Relaxed crystal structures

Co3F8 (C2/m), relaxed in r2SCAN+U:
{"group": "C2/m", "cell": {"a": 9.203, "b": 6.09, "c": 6.443, "beta": 133.3}, "sites": [["Co", "2a", 0, 0, 0], ["Co", "4h", 0, 0.2421, 0.5], ["F", "4i", 0.1883, 0, 0.6829], ["F", "4i", 0.3095, 0, 0.3149], ["F", "8j", 0.0027, 0.2388, 0.7871]]}
